Relaxed surfaces of Ni8GeSi7 (P-1)

Miller indices refer to the conventional cell with roughly a = 7.8 Å, b = 7.8 Å, c = 8.4 Å, alpha = 115.5°, beta = 115.5°, gamma = 94.1°. A slab's termination, or an adsorbate's site, needn't be the most stable one. Unless it was free, the lattice is the bulk crystal's, which may come from another functional.

A (010) slab (4 Ge, 32 Ni and 28 Si atoms), relaxed in r2SCAN with the first 24 atoms held:
64
Lattice="7.5953 0 0 3.4701 7.7094 0 0 0 26.9363" pbc="T T F"
Ni 1.89 3.563 11.137
Ni 7.866 5.659 11.513
Si 10.12 5.82 11.703
Ni 5.662 2.103 11.859
Ge 4.13 0.233 12.05
Si 5.628 6.117 12.242
Ni 4.093 4.295 12.36
Si 7.212 0.555 12.599
Ni 1.854 0.65 12.784
Ni 7.895 2.791 13.164
Si 2.537 2.886 13.349
Ni 9.127 6.855 13.588
Si 7.591 5.033 13.706
Ge 5.619 3.208 13.898
Ni 4.088 1.337 14.089
Si 3.099 5.33 14.245
Ni 5.353 5.491 14.435
Ni 3.734 7.587 14.811
Si 5.986 7.683 15.007
Ni 9.102 3.944 15.211
Si 7.593 2.095 15.366
Si 5.651 0.277 15.555
Ni 7.591 6.146 15.677
Si 3.088 2.406 15.919
Ge 9.44 7.206 7.047
Ni 2.082 2.544 7.284
Si 0.503 0.856 7.431
Si 3.94 1.512 7.644
Ni 8.376 5.188 7.614
Ni 6.085 1.745 7.974
Ni 4.412 3.755 8.277
Si 6.652 3.977 8.311
Si 4.105 6.112 8.639
Ni 2.249 0.237 8.664
Si 2.261 4.178 8.885
Ni 8.205 2.409 9.187
Si 7.286 6.354 9.185
Ni 9.557 6.475 9.553
Ni 4.417 0.901 9.854
Si 6.667 0.993 10.074
Ni 5.634 5.043 10.231
Si 4.122 3.147 10.407
Si 2.177 1.355 10.597
Ni 4.141 7.184 10.741
Si 7.207 3.497 10.927
Ni 5.365 2.485 16.141
Ni 3.726 4.644 16.419
Si 6.007 4.735 16.643
Ni 1.49 1.032 16.835
Si 3.447 6.867 17.012
Si 9.098 5.08 17.182
Ni 7.548 3.158 17.358
Si 6.532 7.208 17.594
Ni 8.797 7.359 17.668
Ni 3.68 1.68 18.039
Ni 5.004 5.766 18.415
Si 5.889 1.893 18.489
Ni 7.549 0.402 18.836
Ge 3.547 3.931 18.806
Si 1.524 2.091 18.917
Si 6.524 4.249 19.229
Ni 8.821 4.345 19.256
Ni 7.404 6.317 19.462
Si 9.709 6.43 19.62

A (010) slab (4 Ge, 32 Ni and 28 Si atoms), relaxed in r2SCAN:
64
Lattice="7.5953 0 0 3.4701 7.7094 0 0 0 26.7956" pbc="T T F"
Ni 4.463 6.796 7.117
Si 6.729 6.808 7.198
Si 0.566 1.223 7.531
Ge 9.711 7.108 7.505
Ni 2.189 2.762 7.652
Si 3.946 1.444 7.95
Ni 8.227 5.301 7.99
Ni 6.1 1.691 8.376
Ni 4.409 3.691 8.707
Si 6.637 3.932 8.728
Ni 2.221 0.253 9.044
Si 4.143 5.996 9.154
Si 2.239 4.249 9.296
Ni 8.245 2.408 9.543
Si 7.234 6.38 9.71
Ni 9.527 6.47 9.959
Ni 4.412 0.926 10.28
Si 6.692 0.977 10.458
Ni 5.643 4.978 10.684
Si 4.096 3.125 10.841
Si 2.16 1.339 11.013
Ni 4.144 7.155 11.175
Si 7.235 3.453 11.328
Ni 1.892 3.587 11.528
Ni 7.855 5.658 11.92
Si 10.113 5.814 12.124
Ni 5.685 2.088 12.289
Ge 4.129 0.229 12.487
Si 5.638 6.095 12.663
Ni 4.09 4.288 12.786
Si 7.237 0.543 13.033
Ni 1.863 0.633 13.231
Ni 7.886 2.807 13.565
Si 2.513 2.898 13.763
Ni 9.13 6.863 14.01
Si 7.581 5.055 14.133
Ge 5.62 3.211 14.309
Ni 4.064 1.353 14.506
Si 3.107 5.336 14.672
Ni 5.364 5.492 14.875
Ni 3.732 7.563 15.267
Si 5.984 7.697 15.468
Ni 9.076 3.996 15.62
Si 7.589 2.101 15.782
Si 5.653 0.316 15.954
Ni 7.576 6.172 16.112
Si 3.057 2.464 16.337
Ni 5.337 2.515 16.516
Ni 3.693 4.68 16.837
Si 5.985 4.77 17.086
Ni 1.504 1.032 17.253
Si 3.385 6.901 17.5
Si 9.077 5.154 17.641
Ni 7.528 3.188 17.752
Si 6.582 7.218 18.068
Ni 8.81 7.459 18.089
Ni 3.649 1.749 18.42
Si 5.803 1.997 18.845
Ni 4.992 5.849 18.806
Ni 7.56 0.679 19.144
Si 1.588 2.218 19.265
Ge 3.508 4.043 19.29
Si 6.49 4.342 19.598
Ni 8.756 4.355 19.679

A (001) slab (4 Ge, 32 Ni and 28 Si atoms), relaxed in r2SCAN:
64
Lattice="7.5953 0 0 -0.6571 7.5726 0 0 0 25.7507" pbc="T T F"
Ge 4.742 0.317 6.831
Si 0.32 0.919 7.142
Si 3.803 4.699 7.112
Ni 2.543 1.22 7.186
Ni 4.777 2.665 7.17
Si 0.541 4.221 7.153
Ni 6.02 5.013 7.201
Ni 0.667 6.456 7.248
Ni 6.277 1.14 8.72
Ni 0.917 2.603 8.703
Si 3.178 2.772 8.69
Si 6.276 3.393 8.705
Ni 2.186 4.931 8.71
Ni 4.378 6.355 8.734
Si 6.603 6.587 8.708
Si 2.229 7.211 8.689
Si 0.278 0.99 10.347
Ni 2.535 1.234 10.344
Ni 0.623 6.421 10.328
Si 4.767 0.368 10.361
Ni 4.778 2.629 10.396
Si 0.623 4.155 10.352
Si 3.771 4.761 10.362
Ni 6.013 4.984 10.408
Ni 6.288 1.142 12.046
Ni 0.921 2.552 11.997
Si 3.179 2.79 12.039
Si 6.298 3.405 12.037
Ni 2.189 4.895 11.993
Si 6.665 6.59 12.043
Ge 2.147 7.209 12.04
Ni 4.419 6.371 12.057
Si 4.764 0.389 13.714
Si 0.287 1.004 13.712
Ni 4.773 2.652 13.705
Ge 0.662 4.157 13.711
Si 3.739 4.776 13.707
Ni 5.985 4.995 13.693
Ni 2.545 1.242 13.754
Ni 0.62 6.471 13.757
Ni 4.392 6.382 15.343
Ni 6.283 1.165 15.354
Ni 0.931 2.56 15.407
Si 3.188 2.803 15.404
Si 6.294 3.426 15.39
Ni 2.186 4.945 15.423
Si 6.633 6.605 15.388
Si 2.186 7.212 15.399
Si 4.786 0.401 17.046
Ni 2.549 1.191 17.048
Ni 4.785 2.654 17.03
Si 3.801 4.779 17.043
Ni 6.026 5.011 17.016
Ni 0.623 6.435 17.041
Si 0.288 1.021 17.061
Si 0.58 4.155 17.061
Ni 2.142 4.91 18.502
Ni 4.384 6.354 18.55
Ni 6.285 1.129 18.58
Ni 0.923 2.574 18.565
Si 3.146 2.875 18.608
Si 6.601 6.667 18.639
Si 2.268 7.145 18.598
Ge 6.319 3.477 18.919

A (100) slab (4 Ge, 32 Ni and 28 Si atoms), relaxed in r2SCAN with the first 23 atoms held:
64
Lattice="7.601 0 0 -3.4697 7.7096 0 0 0 26.9043" pbc="T T F"
Ni 1.845 0.836 11.213
Si 0.305 2.685 11.369
Si -1.62 4.516 11.562
Ni 4.457 6.374 11.67
Si 3.416 2.382 11.903
Ni 5.678 2.271 12.058
Ni 4.078 0.151 12.474
Si 6.333 0.053 12.643
Ni 1.807 3.737 12.85
Si 0.329 5.626 13.016
Si -1.603 7.446 13.189
Ni 0.353 1.532 13.322
Ge 3.419 5.299 13.583
Ni -1.869 5.255 13.739
Ni 4.036 3.017 14.123
Ge -1.252 2.973 14.28
Ni 1.813 6.74 14.541
Si 3.769 0.826 14.674
Si 1.837 2.646 14.847
Ni 0.36 4.535 15.012
Si 6.904 0.51 15.219
Ni 1.559 0.412 15.389
Ni 4.09 6.001 15.804
Ge -0.395 1.191 7.133
Ni 2.002 0.991 7.475
Ge -0.506 6.583 7.49
Ni -2.937 6.764 7.643
Si 4.363 4.548 8.01
Ni 5.955 2.899 8.104
Si 2.485 6.344 8.261
Ni 4.48 0.433 8.492
Si 0.075 4.293 8.47
Ni 2.262 4.12 8.884
Ni 0.623 2.061 9.242
Si 2.911 1.903 9.303
Ni -1.593 5.542 9.543
Si -3.131 7.498 9.709
Si 5.978 1.595 9.884
Ni 4.442 3.465 10.097
Si -0.061 7.136 10.24
Ni 2.229 7.073 10.486
Ni 0.583 4.926 10.834
Si 2.847 4.841 10.984
Si -1.224 5.917 15.979
Ni 5.278 1.877 16.199
Si 3.768 3.766 16.29
Si 1.844 5.578 16.502
Ni 0.326 7.465 16.681
Si -0.698 3.405 16.831
Ni 1.544 3.299 16.991
Ni -0.108 1.169 17.333
Si 2.162 1.071 17.705
Ni 5.359 4.806 17.705
Si 3.728 6.584 18.058
Ni 3.703 2.667 18.233
Si 5.35 0.834 18.297
Ni 1.553 6.195 18.636
Si -0.708 6.413 18.593
Ni -0.118 4.172 18.927
Si 2.026 3.949 19.223
Ni -2.414 7.694 19.31
Si 5.466 3.258 19.465
Si -0.038 1.956 19.615
Ni 3.894 4.941 19.631

A (10-1) slab (4 Ge, 32 Ni and 28 Si atoms), relaxed in r2SCAN:
64
Lattice="7.601 0 0 3.4747 7.7088 0 0 0 27.588" pbc="T T F"
Ni 2.419 2.075 7.372
Si 0.733 0.39 7.562
Si 4.291 1.129 7.72
Ni 6.421 1.385 8.053
Ni 4.752 3.36 8.305
Si 7 3.563 8.412
Ni 6.062 7.543 8.627
Si 4.505 5.675 8.668
Si 2.535 3.847 8.806
Ge 7.705 5.873 8.969
Ni 0.957 2.066 9.23
Ni 9.97 6.112 9.442
Ni 4.776 0.443 9.933
Si 7.02 0.615 10.112
Ni 5.93 4.57 10.283
Si 4.455 2.7 10.419
Si 2.555 0.928 10.588
Ni 4.528 6.811 10.713
Si 7.534 3.083 10.992
Ni 2.234 3.143 11.119
Ni 8.164 5.323 11.483
Ge 2.89 5.379 11.623
Ni 5.965 1.654 11.957
Si 7.902 7.513 12.084
Si 5.981 5.711 12.212
Ni 4.476 3.793 12.43
Si 7.575 0.148 12.607
Ni 2.213 0.245 12.792
Ni 8.188 2.392 13.178
Si 2.834 2.491 13.334
Ni 9.457 6.476 13.568
Si 7.901 4.643 13.658
Si 5.988 2.784 13.93
Ni 4.432 0.95 14.02
Si 3.454 4.935 14.254
Ni 5.701 5.034 14.41
Ni 4.075 7.181 14.796
Si 6.314 7.278 14.981
Ni 1.812 3.633 15.158
Si 7.907 1.715 15.376
Si 9.462 7.622 15.504
Ni 7.924 5.772 15.631
Ge 3.398 2.047 15.965
Ni 5.725 2.103 16.105
Ni 4.054 4.283 16.469
Si 6.355 4.343 16.596
Ni 1.759 0.615 16.875
Si 3.732 6.498 17
Si 9.433 4.726 17.169
Ni 7.959 2.856 17.305
Si 6.868 6.811 17.476
Ni 9.113 6.983 17.655
Ni 3.919 1.314 18.146
Ni 5.33 5.36 18.358
Ge 6.184 1.553 18.619
Si 3.753 3.579 18.782
Si 1.782 1.751 18.92
Ni 3.7 7.592 18.961
Si 6.889 3.863 19.176
Ni 9.137 4.066 19.283
Ni 7.468 6.041 19.535
Si 9.598 6.297 19.868
Si 5.554 7.036 20.025
Ni 3.869 5.351 20.216

A (01-1) slab (4 Ge, 32 Ni and 28 Si atoms), relaxed in r2SCAN:
64
Lattice="7.5953 0 0 -3.4681 7.7118 0 0 0 27.6466" pbc="T T F"
Ni -1.32 3.764 7.39
Si 4.601 5.365 7.529
Si 0.547 4.741 7.728
Ni 2.666 4.414 8.045
Ni 0.95 2.513 8.299
Si 3.215 2.222 8.414
Ge 0.65 0.13 8.568
Ni -1.151 6.002 8.664
Si 6.31 2.005 8.829
Ni 4.772 3.777 9.248
Si 0.379 7.674 9.17
Ni 2.602 7.527 9.599
Ni 0.976 5.425 9.957
Si 3.208 5.248 10.09
Ni 2.152 1.278 10.272
Si 0.651 3.142 10.414
Si -1.25 4.9 10.621
Ni -2.804 6.74 10.745
Si 3.74 2.753 10.987
Ni 6.04 2.642 11.13
Ni 4.427 0.514 11.523
Si 6.694 0.447 11.704
Ni 2.157 4.175 11.956
Si 0.648 6.019 12.121
Ge 2.158 0.131 12.259
Ni 0.622 2.041 12.428
Si 3.766 5.7 12.614
Ni -1.588 5.55 12.824
Ni 4.378 3.426 13.14
Si -0.975 3.343 13.372
Ni 2.19 7.096 13.578
Si 4.121 1.214 13.718
Si 2.162 3.048 13.928
Ni 0.625 4.878 14.069
Si -0.337 0.92 14.275
Ni 1.905 0.837 14.507
Ni 4.403 6.424 14.822
Si -0.951 6.274 15.032
Ni 5.661 2.221 15.219
Ge 4.125 4.131 15.388
Si 2.167 5.955 15.526
Ni 4.126 0.088 15.691
Si -0.411 3.816 15.943
Ni 1.856 3.749 16.123
Ni 0.243 1.621 16.517
Si 2.543 1.509 16.66
Ni -1.976 5.234 16.902
Si 4.065 7.074 17.026
Si 5.632 1.121 17.232
Ni 4.131 2.984 17.375
Si -0.393 6.726 17.556
Ni 1.839 6.549 17.689
Ni 0.213 4.447 18.048
Ni 1.511 0.485 18.398
Si 2.436 4.3 18.476
Si -0.027 2.257 18.818
Ni 3.966 5.972 18.982
Ge 5.633 4.132 19.079
Si 3.068 2.041 19.232
Ni 5.333 1.749 19.348
Ni 0.149 7.56 19.602
Si 2.268 7.234 19.918
Si -1.786 6.609 20.118
Ni 0.007 0.499 20.257

A (11-2) slab (6 Ge, 48 Ni and 42 Si atoms), relaxed in r2SCAN:
96
Lattice="8.4557 0 0 -0.0083 11.2003 0 0 0 25.7722" pbc="T T F"
Ge 5.445 3.499 6.974
Si 1.291 10.351 7.136
Si 1.226 4.834 7.162
Si 5.501 9.238 7.186
Ni 7.689 3.826 7.435
Ni 3.427 4.591 7.409
Ni 7.703 9.426 7.414
Ni 3.479 10.175 7.426
Si 4.513 0.637 8.423
Ni 2.179 0.926 8.414
Ni 6.437 1.829 8.367
Ni 2.159 6.517 8.44
Ni 6.392 7.482 8.433
Si 0.27 7.75 8.391
Si 0.293 2.19 8.47
Si 4.498 6.212 8.476
Si 2.605 3.183 8.9
Si 6.837 5.231 8.911
Si 2.601 8.765 8.881
Si 6.826 10.81 8.911
Ni 4.924 3.938 9.366
Ni 0.684 4.499 9.427
Ni 4.887 9.482 9.436
Ni 0.708 10.147 9.362
Ni 7.991 1.026 10.383
Ni 3.687 1.749 10.379
Ni 7.934 6.633 10.376
Ni 3.694 7.345 10.396
Si 1.826 0.426 10.624
Ge 6.037 2.35 10.609
Si 1.815 6.004 10.63
Si 6.015 7.959 10.629
Si 0.081 3.195 11.1
Si 4.301 5.204 11.061
Ge 0.071 8.822 11.083
Si 4.288 10.83 11.089
Ni 2.428 3.844 11.287
Ni 6.67 4.57 11.306
Ni 2.465 9.463 11.273
Ni 6.591 10.17 11.309
Ni 1.145 1.727 12.407
Ni 5.373 6.66 12.4
Ni 1.183 7.293 12.385
Ni 5.35 1.048 12.466
Si 7.66 0.478 12.666
Si 3.439 2.319 12.653
Si 7.674 6.081 12.674
Si 3.456 7.935 12.668
Si 5.915 3.276 13.119
Si 1.694 5.117 13.106
Si 5.89 8.861 13.104
Si 1.671 10.715 13.098
Ni 4.003 4.548 13.306
Ni 8.209 3.868 13.365
Ni 8.162 9.503 13.388
Ni 3.973 10.136 13.372
Ni 2.684 1.026 14.466
Ni 6.926 1.752 14.485
Ni 2.755 6.626 14.463
Ni 6.881 7.332 14.499
Si 5.053 0.391 14.711
Si 0.817 2.401 14.673
Si 5.057 5.966 14.683
Ge 0.819 7.974 14.689
Si 7.528 5.169 15.148
Si 3.33 8.837 15.143
Si 7.531 10.792 15.142
Ge 3.317 3.246 15.164
Ni 5.667 3.846 15.393
Ni 1.363 4.569 15.389
Ni 5.652 9.45 15.376
Ni 1.412 10.163 15.396
Ni 0.215 1.096 16.345
Ni 4.459 7.314 16.336
Ni 4.43 1.658 16.406
Ni 0.182 6.648 16.41
Si 2.517 0.364 16.861
Si 6.749 2.412 16.872
Si 2.52 5.986 16.861
Si 6.744 8.031 16.891
Si 0.605 3.405 17.302
Si 4.841 4.958 17.349
Ni 2.953 9.313 17.339
Ni 7.187 10.278 17.333
Si 4.848 10.584 17.296
Ni 2.917 3.766 17.405
Ni 7.175 4.67 17.358
Si 0.619 9.046 17.381
Ni 1.665 1.77 18.337
Ni 5.867 6.621 18.346
Ni 5.927 1.005 18.363
Ni 1.643 7.37 18.358
Si 8.128 0.762 18.61
Si 8.054 6.445 18.636
Si 3.845 7.558 18.586
Ge 3.909 2.096 18.798

A (110) slab (6 Ge, 48 Ni and 42 Si atoms), relaxed in r2SCAN with the first 40 atoms held:
96
Lattice="8.4544 0 0 0.0019 11.2003 0 0 0 26.4911" pbc="T T F"
Ni 2.86 7.323 11.038
Ni 7.105 1.03 11.118
Ni 2.853 1.736 11.07
Ni 7.103 6.633 11.059
Si 4.777 0.471 11.321
Si 0.547 2.325 11.348
Si 4.784 6.062 11.341
Si 0.568 7.92 11.326
Si 6.547 3.265 11.799
Si 2.324 5.138 11.777
Ge 6.549 8.881 11.789
Si 2.326 10.748 11.779
Ni 4.242 3.855 12.037
Ni 0.005 4.523 12.03
Ni 4.215 9.501 12.006
Ni 0.067 10.151 12.05
Ni 1.312 1.06 13.122
Ni 5.53 1.728 13.115
Ni 1.252 6.633 13.103
Ni 5.559 7.282 13.147
Si 7.448 0.446 13.376
Si 3.225 2.318 13.353
Si 7.448 6.035 13.374
Ge 3.225 7.903 13.363
Si 0.77 3.258 13.805
Si 4.995 5.113 13.831
Si 0.751 8.864 13.826
Si 4.99 10.722 13.811
Ni 2.666 4.553 14.034
Ni 6.918 3.847 14.082
Ni 6.914 9.461 14.115
Ni 2.671 10.151 14.093
Ni 3.983 1.03 15.139
Ni 8.195 1.72 15.117
Ni 8.19 7.333 15.15
Ni 3.988 6.627 15.198
Si 1.664 0.459 15.421
Si 5.903 2.317 15.406
Si 1.659 6.067 15.401
Si 5.884 7.922 15.427
Ni 1.873 6.824 7.191
Ni 6.102 7.223 7.175
Si 8.097 6 7.269
Si 3.878 8.023 7.27
Ge 1.432 3.419 7.661
Si 5.651 5.072 7.705
Si 1.304 8.97 7.697
Si 5.476 10.395 7.749
Ni 7.596 3.902 8.102
Ni 3.418 4.586 8.124
Ni 7.515 9.427 8.082
Ni 3.265 10.09 8.117
Ge 6.375 2.17 8.987
Ni 4.441 0.908 9.08
Ni 0.315 1.829 9.129
Ni 4.515 6.635 9.096
Ni 0.274 7.376 9.095
Si 2.132 0.507 9.152
Si 2.188 6.042 9.275
Si 6.416 7.926 9.276
Si 8.204 10.864 9.635
Si 3.968 3.108 9.66
Si 3.978 8.815 9.744
Si 8.206 5.175 9.755
Ni 5.789 4.517 10.018
Ni 1.594 9.474 10.027
Ni 5.866 10.155 10.031
Ni 1.641 3.873 10.08
Si 7.622 10.773 15.84
Ge 3.396 3.256 15.876
Si 7.648 5.143 15.86
Si 3.403 8.866 15.881
Ni 1.038 3.848 16.084
Ni 5.387 4.549 16.113
Ni 1.091 9.456 16.059
Ni 5.292 10.13 16.081
Ni 6.413 1.003 17.134
Ni 6.555 6.668 17.103
Ni 2.296 7.343 17.086
Ni 2.275 1.686 17.172
Si 4.196 0.482 17.5
Si 4.213 6.011 17.541
Si 8.442 8.02 17.53
Ge 8.437 2.174 17.638
Si 6.003 3.18 17.949
Si 1.793 5.029 17.946
Si 1.844 10.725 17.946
Si 6.069 8.983 17.963
Ni 8.01 10.195 17.971
Ni 3.769 3.876 18.059
Ni 7.891 4.579 18.063
Ni 3.735 9.418 18.076
Ni 0.777 6.639 19.054
Ni 5.023 7.376 19.066
Si 7.01 6.263 19.342
Si 2.795 7.718 19.328

A (011) slab (6 Ge, 48 Ni and 42 Si atoms), relaxed in r2SCAN:
96
Lattice="7.5953 0 0 2.813 13.1941 0 0 0 25.7624" pbc="T T F"
Si 0.585 1.112 7.392
Ni 9.145 10.737 7.437
Si 4.036 1.339 7.588
Si 5.941 12.397 7.829
Ni 6.122 1.842 7.878
Ni 3.731 12.094 7.947
Si 7.522 9.382 8.037
Si 9.122 12.837 8.09
Ni 5.681 5.937 8.227
Si 3.326 9.772 8.236
Ni 0.709 3.105 8.491
Ni 5.464 10.309 8.508
Ge 4.045 4.49 8.718
Si 2.528 7.521 8.791
Ni 7.89 7.257 8.872
Ni 2.215 1.128 9.021
Ge 5.573 8.06 8.964
Si 7.362 5.036 9.22
Ni 7.585 11.478 9.222
Ni 1.959 5.345 9.429
Ni 4.408 2.338 9.751
Ni 9.113 9.396 9.848
Si 6.638 2.674 9.874
Si 3.451 12.875 10.012
Si 2.265 3.165 10.088
Ni 4.116 6.561 10.175
Si 3.806 0.126 10.277
Ni 6.046 0.393 10.347
Ni 3.73 10.643 10.489
Si 5.982 10.84 10.712
Ni 5.645 4.503 10.819
Si 7.574 7.964 10.946
Si 9.114 11.373 10.984
Ni 0.649 1.672 11.122
Si 3.108 8.431 11.192
Ni 5.357 8.65 11.348
Ni 7.858 5.761 11.516
Si 2.524 5.904 11.635
Ni 5.016 12.721 11.767
Si 4.12 3.029 11.887
Si 5.649 6.454 11.988
Ni 7.582 9.903 12.086
Si 7.242 3.559 12.194
Ni 1.897 3.758 12.304
Ni 4.417 0.8 12.502
Si 6.645 0.96 12.608
Ni 9.107 7.755 12.727
Ge 3.459 11.197 12.778
Ge 2.163 1.521 12.984
Ni 4.11 4.964 13.035
Si 6.573 11.759 13.155
Ni 8.8 11.919 13.261
Ni 3.725 8.961 13.458
Si 5.975 9.16 13.568
Ni 5.636 2.816 13.677
Si 7.568 6.265 13.774
Si 9.098 9.689 13.875
Ni 3.419 13.192 13.996
Si 3.098 6.815 14.128
Ni 5.359 6.958 14.247
Ni 7.86 4.069 14.414
Si 2.514 4.288 14.57
Ni 4.973 11.047 14.64
Si 4.103 1.345 14.778
Si 5.643 4.754 14.816
Ni 7.572 8.215 14.943
Si 7.235 1.879 15.051
Ni 1.892 2.075 15.273
Ni 7.171 12.326 15.415
Si 9.411 12.593 15.485
Ni 1.506 6.158 15.588
Si 3.357 9.553 15.674
Si 4.984 13.038 15.75
Ni 4.105 3.323 15.915
Si 6.579 10.045 15.888
Ni 8.809 10.381 16.012
Ni 3.662 7.374 16.333
Ni 5.632 1.241 16.541
Si 5.855 7.683 16.542
Ni 3.407 11.591 16.741
Ge 7.644 4.659 16.798
Ni 5.327 5.462 16.89
Si 3.094 5.198 16.971
Ge 9.172 8.229 17.045
Ni 7.753 2.41 17.254
Ni 4.913 9.614 17.271
Si 2.296 2.947 17.526
Ni 7.536 6.782 17.536
Si 5.695 3.337 17.725
Si 6.908 13.076 17.673
Ni 1.891 0.625 17.816
Si 7.276 0.322 17.933
Ni 7.095 10.877 17.884
Si 9.182 11.38 18.174
Ni 4.072 1.981 18.325
Si 5.037 11.607 18.37
